Relaxed crystal structures

KNa2ScAl2V8Si14O46 (P1), relaxed in r2SCAN+U+rVV10:
{"group": "P1", "cell": {"a": 5.306, "b": 13.387, "c": 19.364, "alpha": 108.49, "beta": 94.58, "gamma": 100.04}, "sites": [["Na", "1a", 0.0678, -0.0019, 0.9188], ["Na", "1a", 0.6381, 0.5603, 0.0317], ["K", "1a", 0.9299, 0.3149, 0.2338], ["Sc", "1a", 0.1876, 0.6074, 0.1393], ["V", "1a", 0.2709, 0.6877, 0.3076], ["V", "1a", 0.3659, 0.7785, 0.4829], ["V", "1a", 0.4458, 0.8677, 0.6561], ["V", "1a", 0.5162, 0.9451, 0.8167], ["V", "1a", 0.7326, 0.6498, 0.2255], ["V", "1a", 0.8278, 0.7381, 0.4034], ["V", "1a", 0.8977, 0.8211, 0.5624], ["V", "1a", 0.9907, 0.9101, 0.739], ["Si", "1a", 0.0256, 0.9021, 0.313], ["Al", "1a", 0.072, 0.5229, 0.3998], ["Si", "1a", 0.1485, 0.6119, 0.5698], ["Si", "1a", 0.2052, 0.0761, 0.6485], ["Si", "1a", 0.2655, 0.1583, 0.8146], ["Si", "1a", 0.3128, 0.7805, 0.8982], ["Si", "1a", 0.3953, 0.7854, 0.0648], ["Si", "1a", 0.4405, 0.3978, 0.1421], ["Si", "1a", 0.5277, 0.4803, 0.312], ["Si", "1a", 0.567, 0.9442, 0.3957], ["Al", "1a", 0.6631, 0.0369, 0.5657], ["Si", "1a", 0.6937, 0.6555, 0.6535], ["Si", "1a", 0.7681, 0.7371, 0.8196], ["Si", "1a", 0.8005, 0.1926, 0.8935], ["Si", "1a", 0.8969, 0.3557, 0.0596], ["Si", "1a", 0.9374, 0.8243, 0.1471], ["O", "1a", 0.0202, 0.5791, 0.2312], ["O", "1a", 0.0156, 0.7176, 0.8645], ["O", "1a", 0.0627, 0.8462, 0.4815], ["O", "1a", 0.0747, 0.2225, 0.865], ["O", "1a", 0.0999, 0.5291, 0.4888], ["O", "1a", 0.1308, 0.6577, 0.3969], ["O", "1a", 0.1396, 0.9463, 0.6485], ["O", "1a", 0.1474, 0.3325, 0.1041], ["O", "1a", 0.2011, 0.851, 0.1138], ["O", "1a", 0.1996, 0.7385, 0.5683], ["O", "1a", 0.2246, 0.0344, 0.8158], ["O", "1a", 0.1959, 0.1538, 0.7316], ["O", "1a", 0.2707, 0.8318, 0.7311], ["O", "1a", 0.2755, 0.4545, 0.347], ["O", "1a", 0.3279, 0.9525, 0.3413], ["O", "1a", 0.3403, 0.6633, 0.0635], ["O", "1a", 0.3493, 0.7934, 0.9844], ["O", "1a", 0.3615, 0.8977, 0.8911], ["O", "1a", 0.4013, 0.5997, 0.6156], ["O", "1a", 0.487, 0.1007, 0.6286], ["O", "1a", 0.4422, 0.7192, 0.2316], ["O", "1a", 0.4866, 0.52, 0.1419], ["O", "1a", 0.4659, 0.3967, 0.2261], ["O", "1a", 0.5193, 0.8163, 0.3944], ["O", "1a", 0.5171, 0.7113, 0.8589], ["O", "1a", 0.5625, 0.2198, 0.8493], ["O", "1a", 0.5827, 0.6071, 0.3125], ["O", "1a", 0.5931, 0.8969, 0.5654], ["O", "1a", 0.5756, 0.0241, 0.4753], ["O", "1a", 0.6562, 0.7052, 0.4805], ["O", "1a", 0.6527, 0.3324, 0.1042], ["O", "1a", 0.6867, 0.971, 0.7328], ["O", "1a", 0.6966, 0.8429, 0.0996], ["O", "1a", 0.7244, 0.6545, 0.7362], ["O", "1a", 0.7503, 0.7802, 0.6504], ["O", "1a", 0.7446, 0.07, 0.89], ["O", "1a", 0.7757, 0.4546, 0.348], ["O", "1a", 0.8105, 0.8595, 0.8178], ["O", "1a", 0.8347, 0.9647, 0.3621], ["O", "1a", 0.8322, 0.2695, 0.9789], ["O", "1a", 0.8902, 0.6997, 0.1473], ["O", "1a", 0.899, 0.5948, 0.6103], ["O", "1a", 0.9873, 0.0838, 0.5912], ["O", "1a", 0.949, 0.4773, 0.0619], ["O", "1a", 0.9723, 0.7761, 0.3134], ["O", "1a", 0.9648, 0.9044, 0.2307]]}

Cs2NaLuAl2V8Si14O46 (P1), relaxed in r2SCAN+U+rVV10:
{"group": "P1", "cell": {"a": 5.3, "b": 13.612, "c": 19.403, "alpha": 108.72, "beta": 94.51, "gamma": 100.04}, "sites": [["Na", "1a", 0.0699, 0, 0.9187], ["Cs", "1a", 0.7024, 0.5606, 0.9539], ["Cs", "1a", 0.9142, 0.2705, 0.2391], ["Lu", "1a", 0.1864, 0.6017, 0.1325], ["V", "1a", 0.2723, 0.6868, 0.3065], ["V", "1a", 0.3651, 0.778, 0.482], ["V", "1a", 0.4451, 0.8675, 0.6545], ["V", "1a", 0.5147, 0.9451, 0.8143], ["V", "1a", 0.7339, 0.6482, 0.2262], ["V", "1a", 0.8281, 0.7373, 0.4027], ["V", "1a", 0.8979, 0.8211, 0.5616], ["V", "1a", 0.9914, 0.9104, 0.7383], ["Si", "1a", 0.026, 0.8985, 0.3128], ["Al", "1a", 0.0743, 0.5263, 0.4], ["Si", "1a", 0.1492, 0.6156, 0.5699], ["Si", "1a", 0.2059, 0.0736, 0.6487], ["Si", "1a", 0.2649, 0.156, 0.8151], ["Si", "1a", 0.3115, 0.7856, 0.8979], ["Si", "1a", 0.3782, 0.7861, 0.0624], ["Si", "1a", 0.4501, 0.3972, 0.1438], ["Si", "1a", 0.5294, 0.4818, 0.3126], ["Si", "1a", 0.5676, 0.9404, 0.3954], ["Al", "1a", 0.6626, 0.0335, 0.5651], ["Si", "1a", 0.6942, 0.6595, 0.6536], ["Si", "1a", 0.7673, 0.7412, 0.8195], ["Si", "1a", 0.7989, 0.1882, 0.8946], ["Si", "1a", 0.9024, 0.3495, 0.0594], ["Si", "1a", 0.9215, 0.8207, 0.1475], ["O", "1a", 0.0196, 0.5799, 0.2323], ["O", "1a", 0.0117, 0.7207, 0.8662], ["O", "1a", 0.0629, 0.8454, 0.4812], ["O", "1a", 0.0701, 0.2189, 0.8644], ["O", "1a", 0.1049, 0.5334, 0.4894], ["O", "1a", 0.1322, 0.659, 0.3974], ["O", "1a", 0.1402, 0.9461, 0.6486], ["O", "1a", 0.158, 0.3312, 0.1044], ["O", "1a", 0.1762, 0.8475, 0.11], ["O", "1a", 0.1998, 0.7398, 0.5682], ["O", "1a", 0.2247, 0.0338, 0.8153], ["O", "1a", 0.2023, 0.1519, 0.7322], ["O", "1a", 0.2694, 0.8324, 0.7297], ["O", "1a", 0.2777, 0.4577, 0.3484], ["O", "1a", 0.3288, 0.949, 0.3412], ["O", "1a", 0.3089, 0.6624, 0.0498], ["O", "1a", 0.3564, 0.8054, 0.9847], ["O", "1a", 0.3544, 0.8979, 0.8874], ["O", "1a", 0.4002, 0.6046, 0.6173], ["O", "1a", 0.4869, 0.0975, 0.628], ["O", "1a", 0.4471, 0.7194, 0.2325], ["O", "1a", 0.4968, 0.5177, 0.1452], ["O", "1a", 0.4715, 0.3964, 0.2278], ["O", "1a", 0.5208, 0.8151, 0.3948], ["O", "1a", 0.5152, 0.7148, 0.8592], ["O", "1a", 0.5604, 0.2181, 0.8524], ["O", "1a", 0.5834, 0.6069, 0.3132], ["O", "1a", 0.593, 0.8961, 0.565], ["O", "1a", 0.5769, 0.0205, 0.4749], ["O", "1a", 0.6579, 0.7072, 0.4811], ["O", "1a", 0.6613, 0.3316, 0.1058], ["O", "1a", 0.6863, 0.9696, 0.7314], ["O", "1a", 0.6749, 0.84, 0.1027], ["O", "1a", 0.7269, 0.6586, 0.7367], ["O", "1a", 0.7503, 0.7818, 0.6505], ["O", "1a", 0.7434, 0.0661, 0.8872], ["O", "1a", 0.775, 0.4585, 0.3513], ["O", "1a", 0.8098, 0.8609, 0.8178], ["O", "1a", 0.8361, 0.9612, 0.3622], ["O", "1a", 0.8335, 0.2563, 0.9811], ["O", "1a", 0.8806, 0.6999, 0.1484], ["O", "1a", 0.8986, 0.5989, 0.6105], ["O", "1a", 0.9862, 0.0818, 0.5924], ["O", "1a", 0.9521, 0.4639, 0.0528], ["O", "1a", 0.9741, 0.7753, 0.3139], ["O", "1a", 0.9648, 0.9024, 0.231]]}

Cs2NaLuAl2V8Si14O46 (P1), relaxed in r2SCAN+U+rVV10:
{"group": "P1", "cell": {"a": 5.293, "b": 10.751, "c": 18.305, "alpha": 90, "beta": 89.88, "gamma": 81.2}, "sites": [["Cs", "1a", 0, 0, 0], ["Cs", "1a", 0.4882, 0.9978, 0.2559], ["Na", "1a", 0.7979, 0.529, 0.2504], ["Lu", "1a", 0.9964, 0.4963, 0.4144], ["Al", "1a", 0.0881, 0.7611, 0.8402], ["Al", "1a", 0.9209, 0.2305, 0.8402], ["V", "1a", 0.006, 0.4966, 0.9319], ["V", "1a", 0.4892, 0.4908, 0.6771], ["V", "1a", 0.4936, 0.492, 0.503], ["V", "1a", 0.5027, 0.4978, 0.0136], ["V", "1a", 0.5057, 0.5013, 0.8376], ["V", "1a", 0.9937, 0.4929, 0.5835], ["V", "1a", 0.9975, 0.4928, 0.0925], ["V", "1a", 0.9977, 0.493, 0.7593], ["Si", "1a", 0.0476, 0.7652, 0.3367], ["Si", "1a", 0.0592, 0.7583, 0.1714], ["Si", "1a", 0.0654, 0.7545, 0.6708], ["Si", "1a", 0.416, 0.2301, 0.5874], ["Si", "1a", 0.4202, 0.2361, 0.0923], ["Si", "1a", 0.424, 0.2328, 0.9266], ["Si", "1a", 0.4283, 0.2273, 0.4225], ["Si", "1a", 0.5503, 0.7613, 0.4213], ["Si", "1a", 0.5667, 0.7547, 0.5864], ["Si", "1a", 0.5675, 0.7576, 0.0904], ["Si", "1a", 0.5877, 0.7614, 0.9249], ["Si", "1a", 0.9155, 0.2319, 0.6709], ["Si", "1a", 0.9234, 0.2286, 0.3383], ["Si", "1a", 0.9237, 0.2338, 0.1725], ["O", "1a", 0.0257, 0.8033, 0.7514], ["O", "1a", 0.0334, 0.8233, 0.2532], ["O", "1a", 0.0777, 0.6172, 0.3308], ["O", "1a", 0.0828, 0.6101, 0.1688], ["O", "1a", 0.1179, 0.5956, 0.6715], ["O", "1a", 0.1449, 0.5903, 0.8431], ["O", "1a", 0.1516, 0.5821, 0.0094], ["O", "1a", 0.1531, 0.5834, 0.5115], ["O", "1a", 0.1655, 0.1856, 0.6214], ["O", "1a", 0.1772, 0.1857, 0.8956], ["O", "1a", 0.1902, 0.1728, 0.1312], ["O", "1a", 0.1935, 0.1757, 0.3797], ["O", "1a", 0.2879, 0.815, 0.3771], ["O", "1a", 0.3054, 0.8108, 0.1351], ["O", "1a", 0.3116, 0.7997, 0.6327], ["O", "1a", 0.3473, 0.4088, 0.7553], ["O", "1a", 0.3496, 0.814, 0.8762], ["O", "1a", 0.3566, 0.3867, 0.09], ["O", "1a", 0.366, 0.3869, 0.5897], ["O", "1a", 0.378, 0.3797, 0.4268], ["O", "1a", 0.3859, 0.3912, 0.9267], ["O", "1a", 0.452, 0.1753, 0.5053], ["O", "1a", 0.4577, 0.1799, 0.0107], ["O", "1a", 0.5299, 0.811, 0.5047], ["O", "1a", 0.5296, 0.8132, 0.0088], ["O", "1a", 0.6111, 0.6096, 0.4235], ["O", "1a", 0.6185, 0.5977, 0.5886], ["O", "1a", 0.6307, 0.606, 0.09], ["O", "1a", 0.6333, 0.6038, 0.9262], ["O", "1a", 0.6398, 0.5795, 0.7551], ["O", "1a", 0.6707, 0.1844, 0.6333], ["O", "1a", 0.6732, 0.1766, 0.8833], ["O", "1a", 0.6817, 0.1785, 0.136], ["O", "1a", 0.6871, 0.172, 0.3773], ["O", "1a", 0.7772, 0.8204, 0.3778], ["O", "1a", 0.7955, 0.8215, 0.1293], ["O", "1a", 0.8156, 0.7993, 0.6214], ["O", "1a", 0.8409, 0.4058, 0.5111], ["O", "1a", 0.8424, 0.8092, 0.8997], ["O", "1a", 0.8546, 0.4087, 0.008], ["O", "1a", 0.8613, 0.3902, 0.6712], ["O", "1a", 0.8663, 0.4012, 0.8433], ["O", "1a", 0.8732, 0.3769, 0.3356], ["O", "1a", 0.8841, 0.3823, 0.1672], ["O", "1a", 0.9469, 0.172, 0.2548], ["O", "1a", 0.9574, 0.1839, 0.7515]]}

Cs2NaLuAl2V8Si14O46 (P2), relaxed in r2SCAN+U+rVV10:
{"group": "P2", "cell": {"a": 10.6, "b": 18.615, "c": 5.346, "beta": 100.41}, "sites": [["V", "1b", 0, 0.081, 0.5], ["V", "1a", 0, 0.1622, 0], ["V", "1a", 0, 0.3486, 0], ["V", "1b", 0, 0.4244, 0.5], ["V", "1b", 0, 0.5745, 0.5], ["V", "1a", 0, 0.6489, 0], ["V", "1a", 0, 0.8346, 0], ["V", "1b", 0, 0.9197, 0.5], ["Lu", "1a", 0, 0.0012, 0], ["Na", "1a", 0, 0.4987, 0], ["Cs", "1d", 0.5, 0.0083, 0.5], ["Cs", "1d", 0.5, 0.4974, 0.5], ["Al", "2e", 0.2778, 0.0845, 0.919], ["Si", "2e", 0.2671, 0.1657, 0.4139], ["Si", "2e", 0.262, 0.3368, 0.4138], ["Si", "2e", 0.2725, 0.415, 0.9166], ["Si", "2e", 0.2731, 0.5832, 0.9169], ["Si", "2e", 0.263, 0.6614, 0.4137], ["Si", "2e", 0.2607, 0.8311, 0.4145], ["Si", "2e", 0.2733, 0.912, 0.9204], ["O", "2e", 0.1069, 0.0857, 0.8653], ["O", "2e", 0.11, 0.1511, 0.3527], ["O", "2e", 0.11, 0.3518, 0.3553], ["O", "2e", 0.1173, 0.4108, 0.8594], ["O", "2e", 0.1177, 0.5886, 0.8604], ["O", "2e", 0.1107, 0.649, 0.3547], ["O", "2e", 0.1068, 0.8442, 0.3541], ["O", "2e", 0.114, 0.9106, 0.8686], ["O", "2e", 0.0968, -0.0029, 0.3905], ["O", "2e", 0.1013, 0.5004, 0.4008], ["O", "1a", 0, 0.2558, 0], ["O", "1a", 0, 0.7412, 0], ["O", "2e", 0.3238, 0.9927, 0.9418], ["O", "2e", 0.3214, 0.4994, 0.9375], ["O", "2e", 0.2937, 0.2529, 0.4263], ["O", "2e", 0.2982, 0.7463, 0.4281], ["O", "2e", 0.331, 0.1304, 0.1949], ["O", "2e", 0.3288, 0.1281, 0.6752], ["O", "2e", 0.3261, 0.3763, 0.188], ["O", "2e", 0.3263, 0.3772, 0.6825], ["O", "2e", 0.3269, 0.6232, 0.187], ["O", "2e", 0.3265, 0.6223, 0.6836], ["O", "2e", 0.3217, 0.8679, 0.1856], ["O", "2e", 0.3192, 0.8689, 0.6858]]}

K2ScAlV8Si15O46 (P1), relaxed in r2SCAN+U+rVV10:
{"group": "P1", "cell": {"a": 5.278, "b": 13.278, "c": 19.287, "alpha": 108.85, "beta": 94.81, "gamma": 99.35}, "sites": [["K", "1a", 0.0372, -0.001, 0.968], ["K", "1a", 0.5303, 0.4989, 0.9918], ["Sc", "1a", 0.1773, 0.6047, 0.1358], ["V", "1a", 0.2641, 0.6846, 0.304], ["V", "1a", 0.3463, 0.7715, 0.4785], ["V", "1a", 0.4401, 0.8611, 0.6558], ["V", "1a", 0.5164, 0.9445, 0.8165], ["V", "1a", 0.723, 0.6493, 0.2242], ["V", "1a", 0.8187, 0.7319, 0.4006], ["V", "1a", 0.8964, 0.8159, 0.5618], ["V", "1a", 0.9896, 0.9108, 0.7429], ["Si", "1a", 0.0206, 0.9045, 0.3142], ["Al", "1a", 0.0573, 0.5129, 0.3952], ["Si", "1a", 0.1575, 0.605, 0.5664], ["Si", "1a", 0.1872, 0.0722, 0.6493], ["Si", "1a", 0.2747, 0.1617, 0.8166], ["Si", "1a", 0.3222, 0.7784, 0.8969], ["Si", "1a", 0.3815, 0.7868, 0.0647], ["Si", "1a", 0.4511, 0.3955, 0.1449], ["Si", "1a", 0.5162, 0.4757, 0.3108], ["Si", "1a", 0.5628, 0.943, 0.3968], ["Si", "1a", 0.6417, 0.0274, 0.5654], ["Si", "1a", 0.7018, 0.6503, 0.6515], ["Si", "1a", 0.775, 0.733, 0.8179], ["Si", "1a", 0.8095, 0.1933, 0.8949], ["Si", "1a", 0.9135, 0.3511, 0.0626], ["Si", "1a", 0.9234, 0.8255, 0.147], ["O", "1a", 0.0158, 0.5806, 0.2281], ["O", "1a", 0.0189, 0.7181, 0.8684], ["O", "1a", 0.062, 0.8498, 0.4834], ["O", "1a", 0.054, 0.2237, 0.8538], ["O", "1a", 0.1473, 0.5249, 0.4855], ["O", "1a", 0.1234, 0.6546, 0.3962], ["O", "1a", 0.1362, 0.9458, 0.649], ["O", "1a", 0.151, 0.3326, 0.1137], ["O", "1a", 0.156, 0.8494, 0.1008], ["O", "1a", 0.2004, 0.7339, 0.5665], ["O", "1a", 0.2313, 0.0373, 0.8158], ["O", "1a", 0.2606, 0.159, 0.7317], ["O", "1a", 0.269, 0.8294, 0.7304], ["O", "1a", 0.2323, 0.451, 0.3298], ["O", "1a", 0.307, 0.9646, 0.3578], ["O", "1a", 0.3249, 0.6636, 0.0606], ["O", "1a", 0.386, 0.7968, 0.9836], ["O", "1a", 0.3661, 0.8962, 0.8894], ["O", "1a", 0.4007, 0.5985, 0.6204], ["O", "1a", 0.4241, 0.0878, 0.6039], ["O", "1a", 0.4336, 0.7233, 0.231], ["O", "1a", 0.4814, 0.5193, 0.1439], ["O", "1a", 0.5326, 0.3984, 0.2276], ["O", "1a", 0.5136, 0.8158, 0.3951], ["O", "1a", 0.5135, 0.7038, 0.8524], ["O", "1a", 0.5558, 0.2306, 0.8632], ["O", "1a", 0.58, 0.6074, 0.3119], ["O", "1a", 0.5891, 0.9008, 0.5657], ["O", "1a", 0.6254, 0.0234, 0.4814], ["O", "1a", 0.6575, 0.7086, 0.482], ["O", "1a", 0.635, 0.3289, 0.0913], ["O", "1a", 0.683, 0.9699, 0.7291], ["O", "1a", 0.665, 0.8521, 0.1115], ["O", "1a", 0.7573, 0.6496, 0.7345], ["O", "1a", 0.7514, 0.7767, 0.6499], ["O", "1a", 0.7519, 0.0675, 0.8843], ["O", "1a", 0.7316, 0.4684, 0.3699], ["O", "1a", 0.808, 0.8562, 0.8168], ["O", "1a", 0.8077, 0.9651, 0.3561], ["O", "1a", 0.8914, 0.2593, 0.982], ["O", "1a", 0.8825, 0.7015, 0.1473], ["O", "1a", 0.8933, 0.5866, 0.6015], ["O", "1a", 0.9259, 0.0894, 0.6092], ["O", "1a", 0.9706, 0.4693, 0.056], ["O", "1a", 0.9676, 0.7789, 0.3154], ["O", "1a", 1.0016, 0.9076, 0.2318]]}

KV3Si6O17 (Cm), relaxed in r2SCAN+U+rVV10:
{"group": "Cm", "cell": {"a": 5.269, "b": 26.896, "c": 9.937, "beta": 95.65}, "sites": [["K", "2a", 0.494, 0, 0.4984], ["K", "2a", 0.4852, 0, 0.0065], ["V", "4b", -0.0049, 0.1087, 0.0016], ["V", "4b", 0.5034, 0.1602, -0.0029], ["V", "4b", 0.0019, 0.2181, 0], ["Si", "4b", 0.8908, 0.0572, 0.2784], ["Si", "4b", 0.3871, 0.1105, 0.2821], ["Si", "4b", 0.3956, 0.2218, 0.2792], ["Si", "4b", 0.1032, 0.0572, 0.7229], ["Si", "4b", 0.6065, 0.1104, 0.7153], ["Si", "4b", 0.6128, 0.222, 0.7182], ["O", "4b", 0.8615, 0.0604, 0.1182], ["O", "4b", 0.3449, 0.1101, 0.1189], ["O", "4b", 0.3649, 0.2213, 0.1116], ["O", "4b", 0.8403, 0.1679, 0.0959], ["O", "4b", 0.13, 0.061, 0.8828], ["O", "4b", 0.6457, 0.1104, 0.8793], ["O", "4b", 0.6432, 0.2218, 0.8854], ["O", "4b", 0.1586, 0.167, 0.9084], ["O", "2a", 0.8784, 0, 0.3326], ["O", "2a", 0.1247, 0, 0.6704], ["O", "4b", 0.387, 0.1666, 0.3389], ["O", "4b", 0.6168, 0.1665, 0.6594], ["O", "4b", 0.1631, 0.0788, 0.3451], ["O", "4b", 0.6519, 0.0839, 0.3417], ["O", "4b", 0.8278, 0.0773, 0.6552], ["O", "4b", 0.3375, 0.0852, 0.6583], ["O", "4b", 0.1641, 0.2531, 0.3309], ["O", "4b", 0.8462, 0.2524, 0.6653]]}

KV3Si6O17 (C2/m), relaxed in r2SCAN+U+rVV10:
{"group": "C2/m", "cell": {"a": 5.262, "b": 26.782, "c": 9.295, "beta": 91.22}, "sites": [["K", "4i", 0.295, 0, 0.1137], ["V", "4g", 0, 0.1097, 0], ["V", "4g", 0.5, 0.1594, 0], ["V", "4g", 0, 0.2187, 0], ["Si", "8j", 0.8411, 0.057, 0.2939], ["Si", "8j", 0.3413, 0.111, 0.3027], ["Si", "8j", 0.3464, 0.222, 0.2992], ["O", "8j", 0.8433, 0.0589, 0.1208], ["O", "8j", 0.3285, 0.1104, 0.1275], ["O", "8j", 0.3428, 0.2214, 0.1209], ["O", "8j", 0.827, 0.1676, 0.0994], ["O", "4i", 0.7888, 0, 0.3449], ["O", "8j", 0.3005, 0.167, 0.3618], ["O", "8j", 0.1193, 0.074, 0.3575], ["O", "8j", 0.6163, 0.0911, 0.3579], ["O", "8j", 0.1204, 0.2577, 0.3526]]}
